Relaxed structures from a DFT study of Al on Si's site next to Ga on Si's site in SiO2 (P3221)

They can include metastable forms, forms that only their symmetry keeps from distorting, and reference structures, such as a clean host or a free molecule. Many lattices were held, and may come from another functional. Learned potentials proposed many of the starting structures, and made any amorphous part.

A supercell with the defect (1 Al, 1 Ga, 48 O and 22 Si atoms, charge -1, net moment 1 μB), relaxed in r2SCAN:
72
Lattice="0 -8.5203 -5.416 0 8.5203 -5.416 9.8384 0 -5.416" pbc="T T T"
Al 8.859 1.877 -14.32
O 8.129 0.43 -13.791
O 6.186 -1.212 -13.198
O 8.774 3.103 -13.122
Si 9.734 -4.291 -12.625
Si 7.184 -0.071 -12.617
Si 9.701 4.269 -12.565
O 8.768 -3.152 -12.022
O 6.292 1.103 -11.947
O 8.769 5.435 -11.949
O 5.729 3.624 -11.489
O 8.072 -0.697 -11.407
O 3.194 -0.553 -11.435
Si 3.717 -1.976 -10.879
Si 8.639 -2.079 -10.822
Si 6.272 2.256 -10.822
Si 8.647 6.57 -10.811
O 7.957 -5.857 -10.26
O 2.909 2.529 -10.284
O 5.182 -1.795 -10.228
O 7.739 2.501 -10.189
O 7.629 -2.667 -9.707
O 2.728 -2.498 -9.708
O 7.629 6.07 -9.659
O 0.547 1.672 -9.645
O 5.301 1.797 -9.613
Si 6.181 -2.338 -9.076
Si 1.289 -2.243 -9.029
Si 3.816 2.029 -9.037
Si 8.745 1.958 -9.042
Si 6.157 6.291 -9.036
O 8.244 0.545 -8.451
O 5.569 4.884 -8.521
O 5.61 -3.684 -8.403
O 0.799 -3.638 -8.383
O 3.268 0.635 -8.43
O 6.341 -1.21 -7.936
O 1.386 -1.12 -7.871
O 3.79 3.131 -7.851
O 3.746 -5.431 -7.788
O 8.831 3.053 -7.849
Si 2.323 0.042 -7.263
Si 7.229 -0.013 -7.305
Si 4.69 4.347 -7.262
Si 4.73 -4.297 -7.195
O 6.267 1.144 -6.8
O 1.395 -7.296 -6.664
O 3.703 5.522 -6.717
O 1.409 1.207 -6.621
O 3.83 -3.127 -6.537
O 3.232 -0.594 -6.091
O 8.133 -0.589 -6.081
O 0.843 -4.851 -6.027
O 0.856 3.706 -5.988
O 5.625 3.938 -6.046
Ga 6.207 2.345 -5.466
Si 1.408 -6.248 -5.424
Si 3.743 -1.965 -5.418
Si 1.378 2.29 -5.413
O 5.196 -1.667 -4.791
O 2.845 2.476 -4.775
O 0.241 -1.801 -4.735
O 0.26 6.806 -4.735
O 2.729 -2.448 -4.256
O 0.369 1.747 -4.272
O 5.308 1.744 -4.032
Si 1.276 -2.259 -3.581
Si 3.812 1.975 -3.561
O 3.233 0.569 -2.999
O 0.793 -3.642 -2.918
O 1.333 -1.13 -2.424
Si 2.29 0.02 -1.819

A supercell with the defect (1 Al, 1 Ga, 48 O and 22 Si atoms, charge -1, net moment 1 μB), relaxed in HSE06:
72
Lattice="0 -8.5203 -5.416 0 8.5203 -5.416 9.8384 0 -5.416" pbc="T T T"
Al 8.869 1.884 -14.302
O 8.129 0.443 -13.784
O 6.192 -1.201 -13.206
O 8.784 3.117 -13.124
Si 9.74 -4.292 -12.627
Si 7.19 -0.069 -12.616
Si 9.713 4.269 -12.561
O 8.778 -3.16 -12.015
O 6.304 1.098 -11.937
O 8.787 5.429 -11.934
O 5.726 3.613 -11.494
O 8.077 -0.709 -11.418
O 3.199 -0.567 -11.439
Si 3.715 -1.984 -10.875
Si 8.636 -2.086 -10.824
Si 6.267 2.253 -10.82
Si 8.649 6.569 -10.81
O 7.939 -5.87 -10.265
O 2.899 2.53 -10.28
O 5.171 -1.802 -10.214
O 7.723 2.508 -10.176
O 7.617 -2.676 -9.723
O 2.716 -2.5 -9.715
O 0.535 1.675 -9.654
O 7.616 6.078 -9.672
O 5.289 1.795 -9.622
Si 6.182 -2.341 -9.076
Si 1.286 -2.238 -9.027
Si 3.81 2.036 -9.041
Si 8.738 1.966 -9.043
Si 6.154 6.302 -9.037
O 5.575 4.898 -8.514
O 5.616 -3.682 -8.395
O 0.802 -3.628 -8.376
O 3.266 0.648 -8.423
O 8.241 0.557 -8.448
O 6.356 -1.214 -7.944
O 1.396 -1.115 -7.874
O 3.797 3.141 -7.865
O 8.839 3.061 -7.857
O 3.747 -5.419 -7.793
Si 2.329 0.044 -7.263
Si 7.236 -0.018 -7.309
Si 4.697 4.348 -7.267
Si 4.734 -4.296 -7.194
O 6.271 1.122 -6.792
O 1.405 -7.306 -6.655
O 3.715 5.512 -6.706
O 1.414 1.199 -6.612
O 3.842 -3.128 -6.532
O 3.241 -0.599 -6.103
O 8.145 -0.597 -6.095
O 5.632 3.915 -6.065
O 0.844 -4.864 -6.037
O 0.873 3.701 -5.994
Ga 6.175 2.322 -5.482
Si 1.403 -6.255 -5.423
Si 3.74 -1.965 -5.42
Si 1.374 2.287 -5.413
O 5.181 -1.661 -4.78
O 2.832 2.468 -4.761
O 0.225 -1.802 -4.721
O 0.249 6.812 -4.718
O 2.714 -2.446 -4.274
O 0.352 1.75 -4.287
O 5.296 1.757 -4.038
Si 1.272 -2.254 -3.582
Si 3.806 1.981 -3.554
O 3.247 0.578 -2.982
O 0.801 -3.631 -2.908
O 1.347 -1.122 -2.435
Si 2.3 0.018 -1.815

A supercell with the defect (1 Al, 1 Ga, 48 O and 22 Si atoms, charge -1, net moment 1 μB), relaxed in PBEsol:
72
Lattice="0 -8.5203 -5.416 0 8.5203 -5.416 9.8384 0 -5.416" pbc="T T T"
Al 8.832 1.885 -14.369
O 8.14 0.415 -13.809
O 6.179 -1.222 -13.188
O 8.751 3.089 -13.121
Si 9.72 -4.29 -12.619
Si 7.184 -0.065 -12.625
Si 9.688 4.271 -12.574
O 8.748 -3.135 -12.033
O 6.276 1.119 -11.974
O 8.75 5.449 -11.974
O 5.727 3.646 -11.471
O 8.073 -0.667 -11.393
O 3.194 -0.534 -11.421
Si 3.723 -1.97 -10.878
Si 8.644 -2.062 -10.82
Si 6.273 2.26 -10.826
Si 8.649 6.574 -10.811
O 7.978 -5.864 -10.299
O 2.927 2.543 -10.294
O 5.201 -1.775 -10.238
O 7.755 2.506 -10.207
O 7.652 -2.653 -9.679
O 2.747 -2.511 -9.693
O 0.573 1.67 -9.618
O 5.317 1.783 -9.603
O 7.653 6.045 -9.642
Si 6.184 -2.332 -9.069
Si 1.292 -2.252 -9.029
Si 3.82 2.023 -9.034
Si 8.743 1.952 -9.039
Si 6.168 6.274 -9.031
O 8.236 0.529 -8.454
O 5.583 4.855 -8.515
O 0.792 -3.658 -8.397
O 5.613 -3.696 -8.415
O 3.268 0.613 -8.445
O 6.312 -1.208 -7.907
O 1.371 -1.136 -7.853
O 3.74 -5.445 -7.782
O 8.81 3.049 -7.839
O 3.779 3.118 -7.834
Si 2.319 0.038 -7.262
Si 7.212 -0.001 -7.291
Si 4.724 -4.297 -7.197
Si 4.69 4.339 -7.246
O 6.245 1.172 -6.802
O 1.379 -7.284 -6.672
O 3.694 5.532 -6.729
O 3.808 -3.12 -6.556
O 1.393 1.211 -6.634
O 3.236 -0.578 -6.074
O 8.12 -0.569 -6.056
O 0.845 -4.828 -6.013
O 0.835 3.711 -5.98
O 5.605 3.947 -6
Si 1.411 -6.237 -5.422
Si 3.749 -1.964 -5.417
Si 1.375 2.288 -5.413
Ga 6.252 2.365 -5.443
O 0.265 -1.783 -4.754
O 5.219 -1.678 -4.805
O 2.854 2.492 -4.79
O 0.28 6.812 -4.756
O 0.381 1.729 -4.256
O 2.749 -2.46 -4.237
O 5.321 1.717 -4.04
Si 1.281 -2.262 -3.582
Si 3.818 1.967 -3.572
O 3.223 0.553 -3.02
O 0.788 -3.663 -2.94
O 1.316 -1.142 -2.404
Si 2.283 0.022 -1.818

A supercell with the defect (1 Al, 1 Ga, 48 O and 22 Si atoms, charge -1, net moment 1 μB), relaxed in RPBE:
72
Lattice="0 -8.5203 -5.416 0 8.5203 -5.416 9.8384 0 -5.416" pbc="T T T"
Al 8.837 1.881 -14.351
O 8.138 0.401 -13.817
O 6.175 -1.236 -13.18
O 8.727 3.093 -13.107
Si 9.71 -4.287 -12.624
Si 7.178 -0.066 -12.625
Si 9.682 4.276 -12.579
O 8.741 -3.116 -12.052
O 6.26 1.125 -11.986
O 8.746 5.473 -11.995
O 5.725 3.663 -11.466
O 8.078 -0.644 -11.379
O 3.193 -0.521 -11.406
Si 3.732 -1.964 -10.872
Si 8.656 -2.049 -10.823
Si 6.27 2.265 -10.829
Si 8.659 6.586 -10.81
O 7.988 -5.842 -10.29
O 2.929 2.552 -10.298
O 5.218 -1.759 -10.24
O 7.759 2.514 -10.214
O 7.676 -2.656 -9.671
O 2.767 -2.522 -9.677
O 0.577 1.665 -9.61
O 5.319 1.773 -9.599
O 7.674 6.03 -9.635
Si 6.197 -2.341 -9.069
Si 1.3 -2.261 -9.027
Si 8.738 1.948 -9.035
Si 3.817 2.018 -9.032
Si 6.178 6.267 -9.036
O 8.232 0.514 -8.46
O 5.579 4.842 -8.538
O 0.79 -3.68 -8.417
O 5.622 -3.722 -8.438
O 3.262 0.599 -8.449
O 6.31 -1.236 -7.882
O 3.723 -5.445 -7.779
O 1.362 -1.155 -7.831
O 8.784 3.044 -7.823
O 3.766 3.111 -7.822
Si 2.309 0.036 -7.255
Si 7.205 -0.007 -7.286
Si 4.686 4.343 -7.253
Si 4.721 -4.294 -7.206
O 6.215 1.16 -6.817
O 1.357 -7.284 -6.675
O 3.686 5.541 -6.734
O 3.805 -3.098 -6.582
O 1.366 1.212 -6.639
O 3.236 -0.554 -6.054
O 0.84 -4.814 -6.007
O 8.124 -0.542 -6.034
O 0.835 3.728 -5.975
O 5.621 3.971 -6.009
Si 1.407 -6.233 -5.42
Si 3.76 -1.955 -5.421
Si 1.372 2.295 -5.413
Ga 6.238 2.362 -5.449
O 0.29 -1.77 -4.772
O 5.242 -1.665 -4.82
O 2.864 2.494 -4.804
O 0.301 6.824 -4.765
O 2.771 -2.472 -4.231
O 0.388 1.731 -4.241
O 5.325 1.7 -4.022
Si 1.291 -2.27 -3.587
Si 3.814 1.959 -3.57
O 0.787 -3.683 -2.963
O 3.215 0.539 -3.023
O 1.306 -1.159 -2.393
Si 2.272 0.017 -1.811
